Relaxed structures from a DFT study of interstitial O in a stack of amorphous Al2O3 between Mo(110) electrodes

They can include metastable forms and reference structures, such as a clean host or a free molecule. Learned potentials proposed many of the starting structures, and made any amorphous part.

A periodic cell (Al66Mo80O100), relaxed in HSE06:
246
Lattice="10.3305 0 0 -0.961 10.8722 0 0.2817 -0.5914 27.2371" pbc="T T T"
Mo 8.327 9.499 0.04
Mo 1.284 0.665 0.098
Mo 8.996 1.324 0.064
Mo 3.653 2.739 0.132
Mo 8.811 4.107 0.097
Mo 6.151 4.912 0.125
Mo 0.88 6.088 0.139
Mo 8.606 6.768 0.107
Mo 3.326 8.081 0.095
Mo 0.596 8.905 0.093
Mo 5.549 10.405 0.081
Mo 7.09 8.573 2.15
Mo 7.83 0.437 2.221
Mo 5.152 1.088 2.202
Mo 2.527 1.765 2.175
Mo -0.095 2.447 2.241
Mo 7.565 3.095 2.217
Mo 4.94 3.823 2.187
Mo 2.316 4.463 2.229
Mo -0.296 5.099 2.226
Mo 7.351 5.882 2.211
Mo 4.7 6.517 2.239
Mo 2.076 7.138 2.214
Mo -0.573 7.883 2.231
Mo 4.46 9.232 2.19
Mo 1.824 9.895 2.171
Mo -0.822 10.606 2.246
Mo 3.977 0.079 4.409
Mo 9.006 1.424 4.431
Mo 6.375 2.119 4.426
Mo 3.728 2.779 4.446
Mo 1.102 3.424 4.401
Mo 8.774 4.15 4.441
Mo 6.134 4.816 4.437
Mo 3.5 5.482 4.429
Mo 0.854 6.174 4.434
Mo 8.523 6.868 4.405
Mo 5.888 7.548 4.432
Mo 3.251 8.232 4.444
Mo 0.63 8.883 4.438
Mo 5.655 10.261 4.424
Mo 1.351 0.714 4.45
Mo 8.283 9.586 4.452
Mo 5.194 1.073 6.636
Mo -0.091 2.46 6.645
Mo 7.606 3.152 6.647
Mo -0.326 5.135 6.583
Mo 7.327 5.851 6.638
Mo 4.71 6.576 6.629
Mo 7.065 8.605 6.644
Mo -0.827 10.616 6.614
Mo 7.826 0.427 6.671
Mo 2.54 1.786 6.666
Mo 4.95 3.808 6.691
Mo 2.308 4.517 6.661
Mo 2.05 7.19 6.662
Mo -0.579 7.883 6.655
Mo 4.44 9.243 6.656
Mo 1.811 9.9 6.681
Mo 8.576 6.838 8.653
Mo 0.564 8.962 8.749
Mo 3.941 0.081 8.797
Mo 9.205 1.442 8.76
Mo 3.764 2.742 8.797
Mo 8.835 4.191 8.847
Mo 3.419 5.402 8.756
Mo 5.81 7.513 8.758
Mo 3.25 8.091 8.848
Mo 1.407 0.675 8.876
Mo 6.324 2.092 8.9
Mo 0.982 3.58 8.866
Mo 6.008 4.913 8.878
Mo 0.717 6.243 8.917
Mo 5.695 10.402 8.897
Mo 8.276 9.554 8.969
O 7.217 3.71 9.958
O 2.707 4 10.206
O 9.819 2.996 10.252
O 1.388 7.679 10.315
O 4.511 7.769 10.721
O 4.004 -0.207 10.937
O 1.244 0.985 10.908
Al 7.874 0.613 11.031
Al 4.978 1.426 11.122
O 5.538 4.997 11.129
Al 4.494 9.548 11.146
Al 9.488 10.455 11.109
Al 8.22 7.811 11.152
Al 6.972 4.056 11.731
Al 5.372 6.597 11.733
Al 2.562 0.334 11.931
O 3.447 1.967 11.861
O 7.944 2.276 11.873
Al 2.577 3.45 11.904
Al 0.851 8.016 12.014
O 8.61 4.738 12.135
O 0.513 9.721 12.065
Al 9.578 3.204 12.207
O 6.996 7.069 12.153
O 9.176 0.115 12.264
O 9.583 7.314 12.267
O 0.959 3.621 12.57
O 5.824 1.119 12.705
O 4.054 9.527 12.866
O 6.258 3.565 13.338
Al 9.133 5.934 13.333
O 3.265 4.131 13.396
O 4.89 6.943 13.413
O 1.925 7.629 13.375
Al 7.347 2.138 13.577
O 2.902 0.259 13.707
Al 3.606 8.117 13.731
O 7.308 8.942 13.848
Al 4.708 0.37 13.873
O 8.989 2.914 14.005
Al 6.638 7.412 14.046
Al 7.938 10.48 13.955
O 0.326 5.723 14.216
Al 4.748 3.662 14.282
Al 1.616 4.385 14.27
O 7.83 6.088 14.528
O 7.639 0.733 14.607
O 10.358 -0.189 14.952
Al 1.788 -0.063 15.059
O 4.477 2.07 15.062
Al 1.462 6.922 15.081
O 4.324 10.355 15.248
O 0.936 3.213 15.357
O 5.279 4.926 15.405
O 2.569 5.561 15.395
O 3.454 7.866 15.461
Al 9.465 3.245 15.724
O 6.068 7.348 15.821
O 1.544 9.39 15.802
Al 6.96 5.365 15.942
Al 4.215 6.28 15.881
Al 6.792 -0.014 16.028
O 7.738 3.719 16.241
O 1.924 1.161 16.292
O 7.306 9.904 16.437
Al 3.599 1.626 16.584
O 0.51 7.083 16.649
Al 3.39 9.445 16.554
Al 9.757 -0.075 16.692
O 9.647 1.742 16.908
O 6.543 1.198 17.226
Al 1.213 2.728 17.154
Al 6.472 8.49 17.16
O -0.02 4.204 17.272
Al 0.932 8.677 17.369
O 4.088 0.202 17.451
O 5.057 9.497 17.48
Al 6.866 2.866 17.596
O 4.342 6.326 17.649
O -0.41 9.793 17.578
O 2.967 2.878 17.708
O 7.06 5.884 17.652
Al 0.324 5.771 17.875
O 2.625 8.461 17.862
O 5.459 3.787 17.987
Al 5.478 0.168 18.618
Al 9.305 1.884 18.719
Al 5.42 5.368 18.712
Al 3.195 7.07 18.73
O 7.362 8.363 18.746
O 9.234 0.134 18.93
O 1.665 6.162 19
Al 7.821 6.651 19.008
O 0.582 2.464 19.104
O 7.825 2.699 19.079
Al 4.071 3.048 19.127
O 9.531 6.347 19.18
O 5.26 1.778 19.423
O 0.702 8.636 19.388
Al -0.587 10.038 19.368
O 4.037 4.697 19.795
O 6.828 0.066 19.939
O 1.646 0.232 19.998
Al 7.254 9.799 20.05
O 3.521 10.052 19.958
O 6.513 6.026 20.078
O 4.118 7.179 20.191
Al 1.856 9.829 20.237
Al 0.644 7.026 20.292
Al 1.465 1.903 20.518
Al 6.726 1.913 20.51
O 3.132 2.352 20.646
O 8.878 9.645 20.908
Al 3.408 5.494 21.25
Al 5.634 7.248 21.174
O 6.149 8.911 21.165
Al 4.71 10.063 21.285
O 5.845 3.338 21.454
O 8.112 1.746 21.567
O 1.994 6.574 21.559
O 8.428 4.537 21.69
O -0.467 7.34 21.666
O 1.355 9.17 21.768
O 0.48 2.224 22.028
Al 4.291 2.588 22.024
O 5.313 0.802 22.074
Al 6.54 4.838 22.115
Al 9.115 2.956 22.164
O 4.89 5.947 22.218
Al 8.863 6.112 22.295
O 3.11 4.105 22.449
O 7.191 6.667 22.406
Al -0.46 9.121 22.383
O 3.986 8.821 22.477
Al 2.392 7.987 22.624
O 1.197 -0.22 23.523
O 8.375 8.898 23.585
Al 0.583 1.419 23.695
O 4.352 2.288 23.834
Al 5.394 0.724 23.872
O 9.224 3.428 23.909
O 6.164 4.634 23.911
O 9.002 6.147 24.042
O 5.72 10.216 23.953
Al 2.461 3.941 24.093
Al 4.828 5.956 24.06
O 3.352 7.102 24.117
O 1.208 8.265 24.078
O 9.222 0.96 24.166
Al 7.611 7.327 24.16
Al 4.534 8.835 24.234
Al 7.459 10.267 24.229
O 1.219 5.24 24.433
O 4.136 -0.495 24.478
O 5.823 7.412 24.523
O 1.534 2.542 24.708
Al 1.425 9.977 24.713
O 6.605 1.884 24.803
Al 5.39 3.338 24.888
Al 9.819 4.827 24.923
Al 8.354 2.318 25.038
O 3.89 4.638 24.988
Al 1.805 6.856 25.047
O 7.893 7.401 26.017
O 7.513 10.073 26.016
O 4.415 8.945 26.073
Mo 1.356 2.734 27.021
Mo 3.822 4.92 27.14
Mo 6.224 6.865 27.13
Mo 4.248 -0.535 27.188
Mo 6.583 1.587 27.222

A periodic cell (Al66Mo80O99), relaxed in HSE06:
245
Lattice="10.3305 0 0 -0.961 10.8722 0 0.2817 -0.5914 27.2371" pbc="T T T"
Mo 8.328 9.476 0.031
Mo 1.282 0.644 0.1
Mo 8.989 1.301 0.07
Mo 3.651 2.722 0.131
Mo 8.803 4.095 0.103
Mo 6.154 4.895 0.131
Mo 0.876 6.07 0.138
Mo 8.605 6.753 0.1
Mo 3.326 8.066 0.094
Mo 0.595 8.891 0.09
Mo 5.547 10.394 0.077
Mo 7.09 8.559 2.149
Mo 7.833 0.426 2.221
Mo 5.152 1.075 2.2
Mo 2.534 1.746 2.171
Mo -0.092 2.436 2.242
Mo 7.567 3.083 2.22
Mo 4.939 3.809 2.189
Mo 2.318 4.45 2.23
Mo -0.297 5.088 2.226
Mo 7.35 5.87 2.217
Mo 4.7 6.506 2.244
Mo 2.074 7.125 2.216
Mo -0.574 7.87 2.231
Mo 4.458 9.223 2.189
Mo 1.826 9.88 2.169
Mo -0.82 10.593 2.243
Mo 3.979 0.07 4.409
Mo 1.355 0.705 4.448
Mo 9.009 1.415 4.431
Mo 6.378 2.109 4.426
Mo 3.731 2.77 4.445
Mo 1.106 3.415 4.398
Mo 8.778 4.14 4.443
Mo 6.137 4.807 4.439
Mo 3.502 5.473 4.43
Mo 0.857 6.166 4.433
Mo 8.527 6.86 4.405
Mo 5.889 7.541 4.432
Mo 3.253 8.223 4.443
Mo 0.632 8.876 4.437
Mo 5.657 10.252 4.423
Mo 8.286 9.577 4.452
Mo 5.199 1.068 6.635
Mo -0.086 2.454 6.645
Mo 7.611 3.147 6.647
Mo -0.319 5.13 6.583
Mo 7.329 5.845 6.636
Mo 4.715 6.573 6.628
Mo 7.069 8.601 6.644
Mo -0.822 10.611 6.614
Mo 7.832 0.424 6.671
Mo 2.545 1.782 6.666
Mo 4.954 3.802 6.69
Mo 2.312 4.513 6.66
Mo 2.055 7.186 6.661
Mo -0.573 7.877 6.653
Mo 4.445 9.24 6.655
Mo 1.815 9.895 6.68
Mo 8.585 6.835 8.649
Mo 0.568 8.96 8.748
Mo 3.948 0.08 8.793
Mo 9.212 1.441 8.762
Mo 3.766 2.744 8.795
Mo 8.841 4.191 8.845
Mo 3.429 5.405 8.753
Mo 5.817 7.516 8.755
Mo 3.257 8.087 8.85
Mo 1.411 0.675 8.874
Mo 6.337 2.094 8.896
Mo 0.991 3.577 8.865
Mo 6.019 4.915 8.873
Mo 0.722 6.244 8.921
Mo 5.705 10.404 8.898
Mo 8.285 9.557 8.962
O 7.223 3.709 9.961
O 2.714 4.017 10.203
O 9.832 3.01 10.252
O 1.395 7.683 10.316
O 4.513 7.78 10.728
O 4.014 -0.203 10.931
O 1.24 0.989 10.902
Al 7.869 0.63 11.047
Al 4.991 1.433 11.107
O 5.559 5.03 11.12
Al 8.241 7.799 11.134
Al 9.49 10.456 11.112
Al 4.505 9.558 11.151
Al 6.986 4.086 11.727
Al 5.387 6.622 11.743
O 3.456 1.98 11.826
Al 2.571 0.349 11.915
O 7.982 2.294 11.89
Al 2.606 3.47 11.904
Al 0.861 8.029 12.015
O 8.622 4.77 12.125
O 0.526 9.734 12.066
Al 9.595 3.24 12.213
O 7.006 7.111 12.161
O 9.166 0.095 12.264
O 9.592 7.336 12.276
O 0.982 3.63 12.568
O 5.842 1.138 12.682
O 4.064 9.545 12.87
O 6.267 3.594 13.322
Al 9.133 5.954 13.345
O 3.297 4.142 13.395
O 4.903 6.951 13.428
O 1.941 7.644 13.372
Al 7.372 2.196 13.587
O 2.916 0.298 13.688
Al 3.621 8.134 13.736
Al 4.723 0.403 13.856
O 7.23 8.984 13.907
O 8.988 2.994 14.034
Al 7.917 10.498 13.962
Al 6.645 7.418 14.064
O 0.337 5.728 14.201
Al 4.79 3.716 14.31
Al 1.634 4.39 14.26
O 7.847 6.132 14.541
O 7.649 0.79 14.605
O 10.364 -0.163 14.926
Al 1.797 -0.029 15.031
O 4.496 2.109 15.056
Al 1.462 6.925 15.056
O 4.333 10.409 15.246
O 0.947 3.234 15.354
O 5.345 4.959 15.448
O 2.584 5.579 15.36
O 3.491 7.892 15.466
Al 9.469 3.313 15.758
O 1.556 9.426 15.772
Al 4.221 6.274 15.872
O 6.098 7.345 15.885
Al 6.788 0.078 16.035
Al 7.045 5.537 16.099
O 1.939 1.185 16.275
O 7.759 3.815 16.339
O 7.303 9.993 16.439
Al 3.399 9.482 16.532
Al 3.621 1.641 16.569
O 0.525 7.117 16.614
Al 9.778 -0.029 16.661
O 9.664 1.773 16.911
Al 1.236 2.748 17.144
O 6.507 1.302 17.214
Al 6.498 8.568 17.153
O 0.018 4.221 17.271
Al 0.927 8.717 17.329
O 4.083 0.221 17.453
O 5.064 9.552 17.473
O 4.253 6.285 17.624
O -0.413 9.827 17.559
O 3 2.883 17.708
Al 6.844 2.962 17.661
Al 0.299 5.81 17.845
O 2.613 8.527 17.846
O 5.5 3.941 18.161
Al 5.464 0.164 18.621
Al 9.315 1.889 18.715
Al 7.803 6.561 18.681
Al 3.152 7.128 18.686
O 7.352 8.36 18.72
Al 5.125 5.468 18.949
O 9.221 0.144 18.951
O 1.645 6.212 18.962
O 0.589 2.476 19.117
O 7.835 2.688 19.117
Al 4.051 3.019 19.165
O 9.512 6.351 19.157
O 5.259 1.774 19.42
O 0.686 8.65 19.372
Al -0.612 10.031 19.356
O 3.833 4.625 19.878
O 6.574 5.993 19.915
O 6.811 0.052 19.952
O 1.616 0.226 19.995
O 4.3 7.077 19.997
Al 7.238 9.767 20.044
O 3.505 10.022 19.962
Al 0.608 7.034 20.246
Al 1.831 9.837 20.237
Al 1.446 1.886 20.534
Al 6.739 1.905 20.497
O 3.126 2.276 20.689
O 8.864 9.619 20.902
Al 5.746 7.182 21.102
O 6.131 8.882 21.166
Al 4.697 10.04 21.292
Al 3.334 5.392 21.362
O 5.808 3.303 21.456
O 2.041 6.607 21.503
O 8.06 1.713 21.627
O 8.407 4.48 21.7
O -0.445 7.309 21.669
O 1.332 9.169 21.766
O 0.458 2.191 22.044
O 5.258 0.766 22.107
Al 4.29 2.493 22.055
Al 6.546 4.761 22.141
Al 9.096 2.909 22.193
O 4.884 5.911 22.164
Al 8.849 6.08 22.232
O 7.175 6.62 22.334
Al -0.476 9.099 22.368
O 3.06 4.044 22.515
O 3.949 8.827 22.479
Al 2.372 7.989 22.62
O 1.188 -0.25 23.539
O 8.359 8.873 23.566
Al 0.576 1.387 23.71
Al 5.384 0.693 23.908
O 4.348 2.259 23.874
O 9.213 3.406 23.931
O 6.154 4.608 23.91
Al 4.823 5.932 24.027
O 8.974 6.118 23.991
O 5.71 10.193 23.95
O 3.346 7.065 24.088
Al 7.607 7.302 24.135
O 1.21 8.239 24.081
O 9.214 0.936 24.168
Al 2.446 3.904 24.166
Al 4.541 8.797 24.217
Al 7.449 10.244 24.224
O 4.124 -0.513 24.537
O 1.207 5.22 24.455
O 5.822 7.388 24.455
O 1.514 2.501 24.739
Al 1.408 9.945 24.732
O 6.604 1.859 24.817
Al 5.389 3.317 24.913
Al 9.793 4.828 24.918
O 3.896 4.628 24.998
Al 8.353 2.288 25.056
Al 1.816 6.837 25.051
O 7.88 7.377 26
O 7.511 10.051 26.01
O 4.441 8.895 26.059
Mo 1.351 2.716 27.042
Mo 3.822 4.909 27.145
Mo 4.259 -0.558 27.156
Mo 6.58 1.568 27.224
Mo 6.227 6.853 27.151
